Relaxed crystal structures

BaPbSi3O9 (P-6c2), relaxed in r2SCAN:
{"group": "P-6c2", "cell": {"a": 6.845, "c": 10.025}, "sites": [["Ba", "2e", "2/3", "1/3", 0], ["Pb", "2c", "1/3", "2/3", 0], ["Si", "6k", 0.0555, 0.2764, 0.25], ["O", "6k", 0.2436, 0.1956, 0.25], ["O", "12l", 0.0632, 0.4108, 0.116]]}

CaMnSiO5 (C2/c), relaxed in B3LYP:
{"group": "C2/c", "cell": {"a": 6.548, "b": 8.593, "c": 6.934, "beta": 114.62}, "sites": [["Ca", "4e", 0, 0.1716, 0.25], ["Mn", "4b", 0.5, 0, 0.5], ["Si", "4e", 0, 0.1846, 0.75], ["O", "4e", 0.5, 0.0659, 0.75], ["O", "8f", 0.1907, 0.0656, 0.9086], ["O", "8f", 0.4026, 0.2079, 0.3886]]}

Ca2PbSnSi2O10 (P-1), relaxed in B3LYP:
{"group": "P-1", "cell": {"a": 5.655, "b": 5.646, "c": 7.351, "alpha": 103.82, "beta": 103.26, "gamma": 106.2}, "sites": [["Ca", "2i", 0.825, 0.1421, 0.2944], ["Pb", "1h", 0.5, 0.5, 0.5], ["Sn", "1e", 0.5, 0.5, 0], ["Si", "2i", 0.8318, 0.1975, 0.7486], ["O", "2i", 0.4283, 0.6157, 0.7619], ["O", "2i", 0.1161, 0.2378, 0.8944], ["O", "2i", 0.7619, 0.9186, 0.575], ["O", "2i", 0.15, 0.5845, 0.3673], ["O", "2i", 0.3894, 0.8029, 0.1417]]}

AgSbSiO5 (C2/c), relaxed in r2SCAN:
{"group": "C2/c", "cell": {"a": 6.836, "b": 8.755, "c": 7.245, "beta": 116.12}, "sites": [["Ag", "4e", 0, 0.1624, 0.25], ["Sb", "4b", 0.5, 0, 0.5], ["Si", "4e", 0, 0.1855, 0.75], ["O", "4e", 0.5, 0.0785, 0.75], ["O", "8f", 0.1928, 0.0721, 0.9043], ["O", "8f", 0.4058, 0.2058, 0.3773]]}

Ca2PbSnSi2O10 (P21/c), relaxed in r2SCAN:
{"group": "P2_1/n", "cell": {"a": 6.735, "b": 9.005, "c": 7.234, "beta": 113.04}, "sites": [["Ca", "4e", 0.9934, 0.1582, 0.2807], ["Pb", "2c", 0.5, 0, 0.5], ["Sn", "2b", 0.5, 0, 0], ["Si", "4e", 0.001, 0.1822, 0.7512], ["O", "4e", 0.5046, 0.0945, 0.7568], ["O", "4e", 0.1762, 0.0667, 0.9051], ["O", "4e", 0.8385, 0.072, 0.576], ["O", "4e", 0.3794, 0.2192, 0.3653], ["O", "4e", 0.6113, 0.2074, 0.1356]]}

CaGeSiO5 (P212121), relaxed in r2SCAN:
{"group": "P2_12_12_1", "cell": {"a": 7.28, "b": 5.654, "c": 8.633}, "sites": [["Ca", "4a", 0.5761, 0.7211, 0.0993], ["Ge", "4a", -0.0121, -0.0072, 0.2568], ["Si", "4a", 0.3452, 0.2671, 0.0413], ["O", "4a", 0.1597, 0.2407, 0.1588], ["O", "4a", 0.5055, 0.3307, 0.1598], ["O", "4a", 0.3308, 0.4941, 0.9226], ["O", "4a", 0.3712, 0.0163, 0.9478], ["O", "4a", 0.879, 0.2572, 0.3308]]}
